Relaxed point defects in CuInSiS4 (I-4)

Each is one defect in a periodic cell, named by the atoms that it adds and removes. Nearby atoms may have rearranged, and its site needn't be the most stable one. Unless it was free, the lattice is the bulk crystal's, which may come from another functional.

One Si vacancy (Cu8In8S32Si7, charge -4), relaxed in r2SCAN:
55
Lattice="-11.193 0 0 0 -11.193 0 -5.5965 -5.5965 9.7432" pbc="T T T"
In -8.57 -8.562 0.193
In -2.628 -8.22 0.191
S -4.406 -9.708 1.271
S -6.786 -7.075 1.266
S -10.016 -4.144 1.276
S -1.163 -1.466 1.26
S -6.802 -1.407 1.344
S -1.39 -6.708 1.449
S -4.396 -4.18 1.351
S -9.848 -10.035 1.458
Si -5.602 -8.394 2.424
Si -11.193 -2.803 2.448
Si -5.602 -2.792 2.437
S -12.89 -9.786 3.413
S -9.5 -6.986 3.433
S -4.212 -12.788 3.533
S -6.993 -3.995 3.522
S -9.877 -12.802 3.605
S -6.949 -9.566 3.597
S -4.259 -7.23 3.612
S -12.516 -3.991 3.6
In -11.363 -11.012 4.666
In -11.023 -5.761 4.681
Cu -13.945 -13.948 4.916
In -5.546 -11.152 4.872
Cu -13.992 -8.553 4.877
Cu -8.387 -8.242 4.883
In -5.656 -5.625 4.866
Cu -8.435 -2.837 4.916
S -9.617 -9.824 6.083
S -12.765 -6.964 6.088
S -7.176 -12.547 6.166
S -4.01 -4.245 6.155
S -12.747 -12.537 6.277
S -9.637 -4.241 6.28
S -4.05 -9.847 6.353
S -7.141 -6.929 6.357
Si -8.456 -11.185 7.224
Si -13.931 -5.608 7.222
Si -14.002 -11.252 7.387
Si -8.388 -5.536 7.393
S -12.647 -15.549 8.343
S -9.753 -12.439 8.328
S -7.059 -9.942 8.268
S -15.332 -6.841 8.265
S -9.761 -6.813 8.446
S -7.034 -15.571 8.538
S -15.364 -12.417 8.52
S -12.637 -9.983 8.461
Cu -11.23 -16.746 9.696
Cu -11.141 -11.236 9.697
Cu -5.747 -11.197 9.724
In -8.368 -8.446 9.736
In -14.028 -8.343 9.74
Cu -16.625 -5.602 9.732

One Si vacancy (Cu8In8S32Si7, charge -3, atomic moments summing to 0.7 μB), relaxed in r2SCAN:
55
Lattice="-11.193 0 0 0 -11.193 0 -5.5965 -5.5965 9.7432" pbc="T T T"
Cu -11.058 -11.133 0.029
Cu -0.14 -5.679 0.019
In -8.556 -8.527 0.193
In -2.662 -8.25 0.167
S -4.401 -9.726 1.294
S -6.787 -7.063 1.289
S -10.014 -4.15 1.286
S -4.394 -4.173 1.339
S -1.179 -1.457 1.28
S -6.805 -1.418 1.335
S -9.888 -9.969 1.49
S -1.339 -6.814 1.474
Si -5.598 -8.395 2.431
Si -11.197 -2.806 2.445
Si -5.602 -2.796 2.434
S -12.767 -9.691 3.378
S -9.616 -7.072 3.402
S -4.222 -12.791 3.54
S -6.983 -4.002 3.526
S -9.869 -12.801 3.587
S -6.953 -9.571 3.586
S -4.25 -7.218 3.599
S -12.533 -3.999 3.581
In -11.334 -11.032 4.682
In -11.051 -5.745 4.69
Cu -13.907 -8.519 4.845
Cu -13.951 -13.958 4.906
In -5.571 -11.163 4.873
Cu -8.438 -8.247 4.851
In -5.633 -5.616 4.874
Cu -8.424 -2.829 4.903
S -9.61 -9.832 6.111
S -12.758 -6.95 6.141
S -7.176 -12.556 6.183
S -12.742 -12.531 6.242
S -9.642 -4.241 6.246
S -4.01 -4.233 6.175
S -4.009 -9.841 6.283
S -7.168 -6.936 6.307
Si -8.449 -11.197 7.247
Si -13.944 -5.59 7.259
Si -13.99 -11.239 7.36
Si -8.4 -5.543 7.363
S -7.051 -9.98 8.323
S -15.346 -6.807 8.322
S -12.652 -15.535 8.38
S -9.759 -12.444 8.352
S -12.632 -9.981 8.445
S -9.766 -6.809 8.429
S -7.043 -15.565 8.501
S -15.356 -12.418 8.482
Cu -11.224 -16.753 9.704
Cu -11.154 -11.231 9.704
In -14.026 -8.361 9.736
In -8.374 -8.424 9.731

One In vacancy (Cu8In7S32Si8, charge -3), relaxed in r2SCAN:
55
Lattice="-11.193 0 0 0 -11.193 0 -5.5965 -5.5965 9.7432" pbc="T T T"
Cu -11.192 -11.192 0.027
In -2.783 -8.327 0.024
Cu -0.002 -5.593 0
In -8.42 -2.85 0.025
S -4.391 -9.751 1.325
S -9.979 -9.741 1.339
S -6.81 -7.038 1.316
S -1.174 -7.015 1.346
S -4.386 -4.149 1.318
S -1.208 -1.454 1.331
S -6.805 -1.436 1.326
S -10.009 -4.18 1.352
Si -5.613 -8.403 2.436
Si -5.584 -2.786 2.436
Si -11.273 -8.467 2.524
Si -11.123 -2.738 2.523
S -6.976 -9.595 3.546
S -9.834 -7.202 3.545
S -4.236 -7.208 3.546
S -12.572 -4.002 3.527
S -6.962 -3.99 3.533
S -4.224 -12.789 3.555
S -9.911 -12.701 3.592
S -12.502 -9.702 3.569
Cu -8.456 -13.928 4.804
Cu -13.922 -8.47 4.806
In -11.199 -5.595 4.834
Cu -13.925 -13.924 4.928
In -5.599 -11.189 4.899
Cu -8.445 -8.445 4.942
In -5.595 -5.593 4.859
S -9.683 -9.897 6.142
S -7.189 -12.558 6.209
S -12.703 -12.491 6.17
S -4.002 -9.826 6.209
S -12.793 -6.971 6.189
S -7.192 -6.948 6.203
S -9.597 -4.219 6.181
S -3.993 -4.235 6.193
Si -13.933 -11.268 7.225
Si -8.457 -11.112 7.213
Si -13.991 -5.614 7.3
Si -8.402 -5.575 7.3
S -12.642 -15.583 8.411
S -7.042 -15.574 8.43
S -15.384 -12.369 8.394
S -9.748 -12.391 8.399
S -12.647 -9.983 8.411
S -7.011 -10.009 8.396
S -15.359 -6.808 8.418
S -9.757 -6.801 8.399
In -14.054 -13.966 9.709
Cu -11.194 -11.193 9.716
In -8.342 -8.41 9.707
Cu -11.192 -5.597 9.732

One In vacancy (Cu8In7S32Si8, charge -2, atomic moments summing to 0.8 μB), relaxed in r2SCAN:
55
Lattice="-11.193 0 0 0 -11.193 0 -5.5965 -5.5965 9.7432" pbc="T T T"
Cu -11.188 -11.191 0.032
In -2.787 -8.344 0.003
Cu -0.01 -5.579 0.018
S -4.383 -9.751 1.326
S -6.803 -7.031 1.318
S -1.17 -7.046 1.34
S -4.389 -4.152 1.322
S -1.211 -1.452 1.333
S -6.818 -1.43 1.323
S -9.968 -9.757 1.351
S -9.994 -4.165 1.36
Si -5.602 -8.397 2.431
Si -5.595 -2.786 2.426
Si -11.253 -8.474 2.525
Si -11.142 -2.743 2.518
S -4.235 -12.788 3.544
S -6.97 -9.587 3.541
S -9.828 -7.198 3.542
S -4.227 -7.188 3.535
S -12.571 -4.004 3.535
S -6.967 -4.001 3.526
S -9.935 -12.709 3.635
S -12.474 -9.702 3.61
Cu -8.46 -13.933 4.781
Cu -13.917 -8.459 4.781
In -11.194 -5.601 4.842
Cu -13.942 -13.934 4.937
In -5.602 -11.185 4.891
Cu -8.444 -8.45 4.946
In -5.599 -5.597 4.861
S -9.677 -9.895 6.136
S -7.189 -12.561 6.2
S -12.729 -12.522 6.177
S -3.998 -9.819 6.196
S -12.805 -6.957 6.188
S -7.185 -6.962 6.209
S -9.588 -4.23 6.182
S -4.013 -4.222 6.205
Si -13.94 -11.239 7.232
Si -8.452 -11.128 7.216
Si -13.993 -5.598 7.307
Si -8.4 -5.59 7.305
S -12.636 -15.57 8.411
S -7.035 -15.585 8.423
S -15.369 -12.351 8.409
S -9.751 -12.393 8.393
S -12.631 -9.976 8.396
S -7.013 -10.007 8.385
S -15.368 -6.802 8.408
S -9.765 -6.81 8.397
In -14.044 -13.969 9.731
Cu -11.192 -11.189 9.711
In -14.012 -8.432 9.741
In -8.352 -8.411 9.71
Cu -11.192 -5.596 9.732

One interstitial S atom (Cu8In8S33Si8, charge -2), loosely relaxed in r2SCAN:
57
Lattice="-11.193 0 0 0 -11.193 0 -5.5965 -5.5965 9.7432" pbc="T T T"
Cu -11.098 -11.191 0.114
In -8.485 -2.699 0.198
In -2.695 -2.925 0.331
S -4.83 -4.049 1.059
S -4.391 -9.761 1.241
S -6.866 -7.053 1.248
S -1.131 -7.148 1.152
S -9.842 -9.733 1.34
S -10.04 -4.132 1.436
S -6.884 -1.243 1.413
S -1.162 -1.297 1.465
Si -5.605 -8.395 2.335
S -1.922 -4.336 2.31
Si -11.159 -8.413 2.377
Si -5.743 -2.756 2.405
Si -11.435 -2.906 2.63
S -9.741 -12.659 3.398
S -4.242 -7.133 3.384
S -12.523 -9.566 3.513
S -6.942 -9.582 3.491
S -9.829 -7.147 3.501
S -7.084 -3.975 3.545
S -4.248 -12.949 3.553
Cu -2.863 -3.545 4.235
In -11.134 -11.23 4.822
In -5.542 -11.21 4.808
Cu -8.387 -8.373 4.834
Cu -2.849 -8.357 4.768
In -5.66 -5.606 4.77
S -11.837 -3.293 4.775
Cu -8.458 -13.868 4.862
In -11.145 -5.604 4.935
S -3.988 -4.3 6.067
S -7.18 -12.506 6.197
S -12.951 -12.251 6.16
S -9.621 -9.775 6.187
S -4.171 -9.629 6.163
S -7.062 -7.073 6.208
S -12.78 -7.023 6.176
S -9.39 -4.36 6.28
Si -14.001 -5.646 7.245
Si -8.38 -11.117 7.281
Si -14.092 -10.936 7.28
Si -8.237 -5.719 7.383
S -12.624 -15.604 8.32
S -9.764 -12.385 8.33
S -15.412 -12.284 8.325
S -6.876 -15.636 8.426
S -7.03 -9.919 8.377
S -15.368 -6.795 8.407
S -12.753 -9.811 8.456
S -9.596 -6.899 8.512
Cu -11.362 -11.307 9.537
In -8.379 -14.046 9.595
In -14.034 -13.946 9.554
Cu -16.767 -11.092 9.725
Cu -11.168 -5.662 9.653

One interstitial S atom (Cu8In8S33Si8, charge -1, atomic moments summing to 0.8 μB), loosely relaxed in r2SCAN:
57
Lattice="-11.193 0 0 0 -11.193 0 -5.5965 -5.5965 9.7432" pbc="T T T"
Cu -11.096 -11.171 0.07
In -8.478 -2.709 0.121
In -2.731 -2.868 0.313
S -4.803 -4.072 1.08
S -1.137 -7.125 1.175
S -4.386 -9.76 1.26
S -9.852 -9.738 1.338
S -6.864 -7.047 1.267
S -10.006 -4.142 1.411
S -6.908 -1.262 1.381
S -1.128 -1.306 1.43
Si -5.606 -8.396 2.348
Si -11.157 -8.411 2.376
S -1.894 -4.311 2.365
Si -5.768 -2.762 2.379
Si -11.347 -2.88 2.577
S -9.742 -12.669 3.434
S -4.248 -7.131 3.406
S -4.271 -12.92 3.502
S -12.526 -9.563 3.509
S -6.943 -9.599 3.49
S -9.805 -7.155 3.487
S -7.091 -3.969 3.547
Cu -2.856 -3.501 4.236
S -11.856 -3.379 4.694
In -11.144 -11.199 4.833
In -5.567 -11.216 4.826
Cu -8.373 -8.382 4.836
Cu -2.85 -8.361 4.767
In -5.676 -5.605 4.772
Cu -8.476 -13.886 4.897
In -11.078 -5.692 5.002
S -12.932 -12.298 6.147
S -3.987 -4.278 6.072
S -7.187 -12.504 6.216
S -9.618 -9.765 6.197
S -4.152 -9.667 6.151
S -7.078 -7.051 6.215
S -12.791 -7.028 6.183
S -9.42 -4.335 6.302
Si -13.989 -5.628 7.249
Si -8.398 -11.117 7.301
Si -14.082 -10.981 7.27
Si -8.242 -5.694 7.395
S -12.619 -15.587 8.322
S -9.78 -12.397 8.33
S -15.409 -12.303 8.328
S -6.888 -15.602 8.422
S -7.058 -9.922 8.426
S -12.738 -9.836 8.423
S -15.378 -6.787 8.372
S -9.621 -6.869 8.504
Cu -11.361 -11.306 9.546
In -8.389 -14.028 9.621
In -14.027 -13.944 9.579
Cu -16.769 -11.1 9.726
Cu -11.18 -5.641 9.668

One interstitial Si atom (Cu8In8S32Si9, charge +4), loosely relaxed in r2SCAN:
57
Lattice="-11.193 0 0 0 -11.193 0 -5.5965 -5.5965 9.7432" pbc="T T T"
In -2.747 -8.401 0.046
Cu -11.149 -0.041 0.004
Cu -5.508 -11.187 0.128
In -8.311 -8.407 0.101
Cu -11.157 -5.617 0.05
Cu -5.413 -5.623 0.137
Si -2.701 -2.873 0.142
In -8.441 -2.694 0.342
S -1.289 -1.63 1.202
S -4.183 -3.98 1.259
S -9.934 -9.831 1.373
S -4.274 -9.764 1.424
S -6.723 -6.996 1.425
S -1.173 -7.033 1.378
S -9.965 -4.274 1.454
S -6.707 -1.362 1.481
Si -11.159 -8.444 2.428
Si -5.502 -8.382 2.493
Si -11.239 -2.931 2.48
Si -5.451 -2.689 2.568
S -9.848 -12.87 3.516
S -12.572 -9.634 3.519
S -9.76 -7.254 3.537
S -6.888 -9.615 3.551
S -4.116 -7.164 3.574
S -12.621 -4.057 3.613
S -6.802 -3.979 3.583
S -4.076 -12.722 3.678
In -11.021 -5.54 4.744
In -11.273 -11.297 4.751
Cu -8.262 -8.358 4.848
Cu -8.322 -13.999 4.918
In -5.519 -11.133 4.946
Cu -13.951 -8.447 4.9
In -5.479 -5.613 4.93
Cu -13.898 -13.979 5.028
S -9.57 -9.833 6.115
S -12.69 -6.946 6.17
S -7.185 -12.452 6.287
S -3.952 -9.762 6.337
S -7.064 -7.039 6.263
S -9.534 -4.295 6.295
S -3.895 -4.273 6.315
S -12.671 -12.545 6.361
Si -8.2 -5.605 7.293
Si -13.98 -11.202 7.354
Si -8.42 -11.186 7.44
In -11.16 -8.426 7.453
Si -13.918 -5.591 7.479
S -9.782 -12.433 8.438
S -12.488 -15.608 8.496
S -6.943 -15.587 8.456
S -15.305 -12.396 8.486
S -15.278 -6.884 8.474
S -7.165 -9.844 8.643
S -12.632 -9.998 8.703
S -9.494 -6.937 8.713

One interstitial Si atom (Cu8In8S32Si9, charge +3, atomic moments summing to 0.7 μB), relaxed in r2SCAN:
57
Lattice="-11.193 0 0 0 -11.193 0 -5.5965 -5.5965 9.7432" pbc="T T T"
Cu -11.14 -11.197 0.033
In -2.72 -8.403 0.041
Cu -5.541 -11.172 0.101
In -8.343 -8.409 0.092
Cu -11.16 -5.62 0.061
Cu -5.412 -5.632 0.113
Si -2.641 -2.816 0.115
In -8.459 -2.737 0.271
S -4.171 -3.941 1.184
S -1.223 -1.631 1.233
S -9.92 -9.826 1.428
S -4.281 -9.763 1.397
S -6.731 -7.011 1.408
S -1.173 -7.04 1.413
S -6.731 -1.378 1.423
S -9.952 -4.286 1.467
Si -11.156 -8.439 2.475
Si -5.508 -8.388 2.473
Si -11.207 -2.944 2.511
Si -5.449 -2.684 2.506
S -12.56 -9.655 3.547
S -6.894 -9.605 3.543
S -4.117 -7.178 3.546
S -6.791 -3.978 3.531
S -9.84 -12.878 3.56
S -4.08 -12.715 3.621
S -9.769 -7.231 3.575
S -12.603 -4.071 3.623
In -11.252 -11.294 4.828
In -11.046 -5.553 4.84
Cu -8.288 -14.012 4.921
In -5.534 -11.15 4.91
Cu -13.986 -8.49 4.893
Cu -8.262 -8.346 4.871
In -5.465 -5.606 4.883
Cu -13.924 -13.986 4.989
S -9.535 -9.861 6.102
S -12.8 -6.906 6.111
S -7.145 -12.474 6.293
S -3.992 -9.804 6.334
S -7.021 -7.014 6.254
S -9.477 -4.298 6.317
S -3.954 -4.229 6.299
S -12.724 -12.574 6.357
Si -8.112 -5.577 7.341
Si -14.063 -11.27 7.378
Si -8.4 -11.178 7.405
Si -13.952 -5.577 7.418
In -11.199 -8.39 7.632
S -6.833 -15.488 8.424
S -9.748 -12.427 8.432
S -12.528 -15.597 8.464
S -15.419 -12.5 8.451
S -15.298 -6.853 8.469
S -7.137 -9.842 8.637
S -12.786 -10.165 8.76
S -9.304 -6.768 8.814

One interstitial In atom (Cu8In9S32Si8, charge +3), loosely relaxed in r2SCAN:
57
Lattice="-11.193 0 0 0 -11.193 0 -5.5965 -5.5965 9.7432" pbc="T T T"
Cu -5.583 -11.168 0.04
Cu -11.186 -0.027 0.037
S -1.209 -7.075 1.181
S -4.384 -4.117 1.187
S -10.002 -9.732 1.333
S -6.804 -6.988 1.349
S -9.988 -4.2 1.349
S -6.778 -1.457 1.327
S -4.332 -9.751 1.366
S -1.253 -1.43 1.366
Si -5.624 -8.407 2.373
In -2.8 -5.599 2.434
Si -11.167 -2.785 2.376
Si -11.181 -8.424 2.496
Si -5.611 -2.77 2.498
S -9.855 -12.814 3.549
S -4.194 -12.784 3.525
S -12.607 -9.604 3.512
S -6.94 -9.58 3.533
S -9.83 -7.142 3.51
S -6.964 -4.061 3.495
S -4.277 -7.185 3.689
S -12.52 -4.013 3.68
Cu -8.416 -8.403 4.83
Cu -8.359 -2.808 4.83
Cu -2.834 -13.948 4.926
In -11.214 -11.19 4.871
In -5.58 -11.19 4.877
Cu -13.943 -8.438 4.923
In -11.098 -5.696 5.064
In -5.699 -5.495 5.069
S -12.764 -12.565 6.231
S -7.176 -12.575 6.182
S -9.618 -9.806 6.177
S -4.014 -9.819 6.224
S -7.225 -7.015 6.229
S -9.563 -4.185 6.223
S -12.797 -6.989 6.265
S -3.984 -4.21 6.259
Si -8.4 -11.192 7.238
Si -13.991 -11.195 7.308
Si -8.394 -5.599 7.307
Si -13.991 -5.601 7.374
S -9.795 -12.384 8.343
S -12.606 -15.578 8.442
S -6.974 -15.623 8.387
S -15.372 -12.418 8.38
S -12.621 -9.974 8.396
S -7.009 -10.006 8.357
S -15.384 -6.821 8.426
S -9.811 -6.766 8.385
In -8.494 -14.087 9.532
In -8.292 -8.291 9.544
In -13.989 -13.971 9.731
Cu -16.748 -11.158 9.685
Cu -11.226 -11.231 9.692
In -13.995 -8.409 9.734

One interstitial In atom (Cu8In9S32Si8, charge +1), relaxed in r2SCAN:
57
Lattice="-11.193 0 0 0 -11.193 0 -5.5965 -5.5965 9.7432" pbc="T T T"
Cu -5.618 -5.682 0.002
S -1.104 -7.15 1.109
S -4.451 -4.06 1.187
S -9.936 -9.793 1.305
S -9.941 -4.115 1.346
S -6.84 -1.403 1.295
S -1.174 -1.365 1.345
S -4.42 -9.804 1.362
S -6.847 -7.067 1.357
Si -5.779 -8.553 2.437
Si -11.162 -8.447 2.395
Si -5.632 -2.745 2.411
Si -11.017 -2.626 2.419
In -2.761 -5.656 2.94
S -4.248 -12.746 3.503
S -9.63 -12.569 3.451
S -7.164 -9.817 3.452
S -12.561 -9.628 3.482
S -9.829 -7.196 3.496
S -6.984 -3.998 3.484
S -12.223 -3.626 3.838
S -4.596 -7.561 3.885
Cu -8.371 -13.924 4.834
Cu -8.418 -8.469 4.832
Cu -2.892 -13.902 4.903
In -11.169 -11.204 4.865
In -5.629 -11.175 4.89
Cu -13.885 -8.464 4.905
In -11.099 -5.605 4.913
In -5.725 -5.569 4.932
S -12.763 -12.553 6.225
S -3.997 -9.837 6.222
S -12.755 -6.962 6.193
S -7.255 -7.013 6.206
S -9.545 -4.191 6.199
S -4.019 -4.234 6.164
S -7.166 -12.572 6.262
S -9.631 -9.818 6.25
Si -13.973 -11.192 7.313
Si -8.403 -11.195 7.318
Si -13.993 -5.598 7.278
Si -8.41 -5.609 7.3
S -15.372 -6.826 8.336
S -12.624 -15.571 8.359
S -7.015 -15.62 8.387
S -15.366 -12.389 8.379
S -9.785 -12.421 8.396
S -12.593 -9.993 8.407
S -7.025 -9.97 8.407
S -9.804 -6.801 8.382
In -8.471 -14.085 9.667
In -14.009 -13.987 9.681
Cu -16.727 -11.099 9.714
In -13.971 -8.389 9.671
In -8.329 -8.301 9.682
Cu -16.748 -5.606 9.701
Cu -11.209 -5.588 9.71

One interstitial In atom (Cu8In9S32Si8, charge +2, atomic moments summing to 0.7 μB), relaxed in r2SCAN:
57
Lattice="-11.193 0 0 0 -11.193 0 -5.5965 -5.5965 9.7432" pbc="T T T"
Cu -5.606 -11.179 0.007
Cu -11.169 -0.024 0.003
S -1.15 -7.114 1.148
S -4.428 -4.093 1.193
S -9.962 -9.767 1.318
S -6.831 -7.031 1.345
S -9.952 -4.156 1.349
S -6.818 -1.429 1.318
S -4.385 -9.779 1.367
S -1.208 -1.401 1.365
Si -5.715 -8.484 2.407
Si -11.165 -8.435 2.44
Si -11.08 -2.706 2.404
Si -5.627 -2.761 2.453
In -2.785 -5.627 2.66
S -4.227 -12.765 3.51
S -9.733 -12.679 3.499
S -7.065 -9.713 3.488
S -12.577 -9.618 3.49
S -9.826 -7.168 3.5
S -6.978 -4.026 3.497
S -4.452 -7.376 3.78
S -12.355 -3.823 3.756
Cu -8.363 -13.953 4.839
Cu -8.418 -8.439 4.829
Cu -2.859 -13.908 4.906
In -11.186 -11.188 4.872
In -5.609 -11.188 4.886
Cu -13.912 -8.464 4.901
In -11.075 -5.643 4.997
In -5.727 -5.537 5.01
S -12.757 -12.558 6.225
S -7.169 -12.573 6.235
S -9.621 -9.808 6.222
S -4.01 -9.828 6.218
S -12.781 -6.966 6.198
S -7.246 -7.022 6.228
S -9.545 -4.181 6.226
S -3.998 -4.225 6.188
Si -13.982 -11.193 7.301
Si -8.399 -11.19 7.288
Si -13.993 -5.597 7.311
Si -8.401 -5.608 7.315
S -12.614 -15.58 8.392
S -6.995 -15.623 8.397
S -15.367 -12.402 8.375
S -9.786 -12.401 8.378
S -12.611 -9.976 8.389
S -7.016 -9.987 8.396
S -15.376 -6.816 8.376
S -9.807 -6.787 8.394
In -8.482 -14.087 9.61
In -8.317 -8.303 9.634
In -14 -13.984 9.696
Cu -11.231 -11.247 9.71
Cu -16.729 -11.133 9.707
In -13.982 -8.393 9.698

S in place of one Cu atom (Cu7In8S33Si8, charge +1), loosely relaxed in r2SCAN:
56
Lattice="-11.193 0 0 0 -11.193 0 -5.5965 -5.5965 9.7432" pbc="T T T"
In -8.383 -2.943 0.3
S -1.106 -7.237 1.189
S -4.374 -9.781 1.332
S -4.396 -4.144 1.349
S -1.252 -1.522 1.316
S -6.731 -6.948 1.392
S -10.073 -4.294 1.428
S -6.799 -1.398 1.38
S -9.528 -9.759 1.61
Si -5.532 -8.377 2.443
Si -11.349 -2.889 2.446
Si -11.17 -8.474 2.474
Si -5.567 -2.775 2.474
S -9.927 -12.879 3.51
S -12.56 -9.692 3.498
S -6.906 -9.575 3.545
S -9.857 -7.219 3.547
S -4.156 -7.167 3.532
S -12.722 -4.126 3.515
S -6.959 -3.994 3.539
S -4.201 -12.748 3.559
Cu -2.791 -8.457 4.848
In -11.342 -5.685 4.84
Cu -8.459 -2.838 4.835
Cu -13.991 -13.995 4.886
In -11.19 -11.256 4.884
In -5.612 -11.207 4.898
Cu -8.394 -8.418 4.852
In -5.609 -5.624 4.851
S -9.735 -4.302 6.077
S -12.801 -12.551 6.249
S -7.251 -12.569 6.161
S -9.634 -9.826 6.18
S -4.042 -9.801 6.236
S -7.199 -6.995 6.19
S -4.046 -4.204 6.213
S -12.877 -7.015 6.314
Si -8.51 -5.635 7.193
Si -14.021 -11.171 7.321
Si -8.426 -11.197 7.285
Si -13.951 -5.477 7.296
S -7.198 -15.459 8.088
S -12.548 -15.517 8.388
S -15.376 -12.427 8.396
S -9.82 -12.377 8.39
S -7.049 -10.01 8.391
S -12.683 -9.931 8.446
S -9.821 -6.844 8.358
S -15.314 -6.551 8.693
S -16.192 -16.102 9.599
In -8.472 -14.044 9.634
In -13.827 -13.845 9.693
Cu -5.62 -11.212 9.707
Cu -11.197 -11.121 9.725
In -8.421 -8.402 9.715
Cu -11.188 -5.616 9.733

S in place of one Si atom (Cu8In8S33Si7, charge +1, atomic moments summing to 0.8 μB), loosely relaxed in r2SCAN:
56
Lattice="-11.193 0 0 0 -11.193 0 -5.5965 -5.5965 9.7432" pbc="T T T"
Cu -11.161 -11.175 0.033
Cu -5.595 -5.582 0.001
Cu -0.046 -5.636 0.032
In -8.39 -2.798 0.017
In -2.819 -2.797 0.015
Cu -5.59 -0.02 0.003
S -4.395 -9.768 1.337
S -1.195 -7.051 1.334
S -6.798 -7.018 1.332
S -9.986 -4.165 1.343
S -1.216 -1.437 1.341
S -10.028 -9.745 1.352
S -4.387 -4.172 1.36
S -6.811 -1.424 1.354
Si -5.6 -8.395 2.442
Si -11.2 -2.804 2.448
S -11.211 -8.409 2.47
Si -5.603 -2.799 2.452
S -9.832 -12.781 3.547
S -4.228 -12.778 3.546
S -12.772 -9.806 3.464
S -6.982 -9.592 3.533
S -4.217 -7.2 3.539
S -9.595 -6.966 3.5
S -12.567 -4.02 3.542
S -6.98 -4.017 3.538
Cu -13.937 -8.523 4.828
Cu -8.423 -8.261 4.841
Cu -8.394 -13.992 4.878
In -11.223 -11.208 4.881
In -5.609 -11.189 4.862
In -11.153 -5.579 4.882
In -5.588 -5.594 4.86
Cu -13.988 -2.803 4.875
S -12.795 -12.57 6.24
S -7.187 -12.554 6.216
S -9.605 -9.8 6.168
S -4.037 -9.809 6.235
S -12.785 -6.978 6.171
S -9.592 -4.209 6.248
S -4.01 -4.225 6.214
S -7.141 -6.973 6.254
Si -14.004 -11.184 7.316
Si -8.404 -11.178 7.289
Si -13.994 -5.607 7.289
Si -8.385 -5.6 7.32
S -12.622 -15.606 8.414
S -7.01 -15.57 8.415
S -15.388 -12.409 8.4
S -9.791 -12.381 8.385
S -12.63 -9.977 8.411
S -7.037 -9.994 8.433
S -15.363 -6.8 8.421
S -9.768 -6.812 8.399
In -13.952 -13.954 9.698
In -8.458 -14.015 9.683

S in place of one In atom (Cu8In7S33Si8, charge +1), relaxed in r2SCAN:
56
Lattice="-11.193 0 0 0 -11.193 0 -5.5965 -5.5965 9.7432" pbc="T T T"
Cu -5.597 -5.602 0.004
In -8.411 -2.784 0.01
In -8.381 -8.424 0.05
S -9.98 -4.239 1.279
S -4.384 -4.161 1.335
S -1.184 -1.454 1.327
S -6.813 -1.414 1.33
S -9.965 -9.843 1.385
S -4.375 -9.768 1.366
S -1.207 -7.142 1.397
S -6.812 -7.013 1.354
Si -5.595 -8.388 2.445
Si -11.134 -2.827 2.402
Si -5.6 -2.791 2.415
Si -11.143 -8.468 2.477
S -9.753 -12.838 3.429
S -4.243 -12.755 3.518
S -6.975 -9.594 3.537
S -4.214 -7.157 3.519
S -12.529 -4.039 3.497
S -6.96 -4.026 3.511
S -9.819 -7.259 3.594
S -12.672 -9.66 3.652
Cu -8.419 -2.797 4.77
Cu -2.781 -2.835 4.778
In -5.642 -11.206 4.874
S -11.555 -11.024 4.857
Cu -2.851 -8.347 4.928
In -11.172 -5.596 4.869
In -5.572 -5.57 4.88
Cu -8.364 -8.476 4.998
S -12.861 -12.301 5.871
S -7.234 -12.557 6.195
S -4.121 -9.749 6.25
S -12.745 -6.959 6.233
S -7.127 -6.97 6.232
S -9.567 -4.243 6.19
S -3.962 -4.193 6.201
S -9.58 -9.671 6.418
Si -8.409 -11.164 7.322
Si -14.039 -11.065 7.308
Si -13.958 -5.575 7.312
Si -8.366 -5.602 7.311
S -15.296 -12.462 8.311
S -6.999 -15.565 8.395
S -12.589 -15.537 8.397
S -9.788 -12.406 8.397
S -12.612 -9.963 8.398
S -15.345 -6.78 8.389
S -9.743 -6.792 8.42
S -6.98 -10.054 8.475
Cu -11.186 -16.787 9.742
In -8.429 -14.014 9.7
Cu -16.754 -11.333 9.739
In -8.369 -8.408 9.729
Cu -5.599 -5.607 9.73

Cu in place of one S atom (Cu9In8S31Si8, charge +1), relaxed in r2SCAN:
56
Lattice="-11.193 0 0 0 -11.193 0 -5.5965 -5.5965 9.7432" pbc="T T T"
In -2.792 -8.406 0.034
Cu -5.619 -5.656 0.045
Cu -11.154 -5.585 0.032
In -8.645 -8.626 0.296
S -6.853 -7.11 1.326
S -1.085 -7.132 1.33
S -4.376 -4.173 1.324
S -9.972 -4.078 1.335
S -6.754 -1.412 1.289
S -1.297 -1.346 1.309
S -4.357 -9.788 1.37
Cu -9.922 -10.434 1.872
Si -5.61 -8.417 2.43
Si -5.572 -2.786 2.419
Si -11.188 -2.678 2.359
Si -11.093 -8.493 2.466
S -9.822 -12.46 3.344
S -4.205 -12.773 3.527
S -6.978 -9.654 3.531
S -9.759 -7.229 3.537
S -4.229 -7.216 3.537
S -6.977 -3.965 3.498
S -12.492 -3.888 3.519
S -12.525 -9.605 3.599
Cu -8.399 -13.839 4.761
In -11.161 -5.577 4.787
In -5.59 -5.57 4.819
Cu -2.797 -13.984 4.869
In -5.574 -11.213 4.891
Cu -14.004 -8.396 4.907
Cu -8.354 -8.431 4.897
In -11.229 -11.163 5.054
S -9.584 -4.163 6.1
S -7.182 -12.554 6.22
S -3.947 -9.904 6.238
S -12.75 -6.909 6.175
S -7.157 -6.935 6.193
S -4.016 -4.21 6.191
S -12.742 -12.661 6.286
S -9.57 -9.802 6.285
Si -8.386 -5.539 7.231
Si -13.963 -5.543 7.291
Si -13.974 -11.301 7.388
Si -8.359 -11.194 7.362
S -7.007 -15.522 8.346
S -9.777 -6.742 8.323
S -9.739 -12.413 8.442
S -12.585 -10.033 8.403
S -6.99 -9.971 8.45
S -15.288 -6.81 8.403
S -12.697 -15.539 8.5
S -15.352 -12.476 8.506
Cu -5.752 -5.842 9.494
Cu -11.16 -16.739 9.69
In -13.904 -8.421 9.719
In -8.456 -8.375 9.667
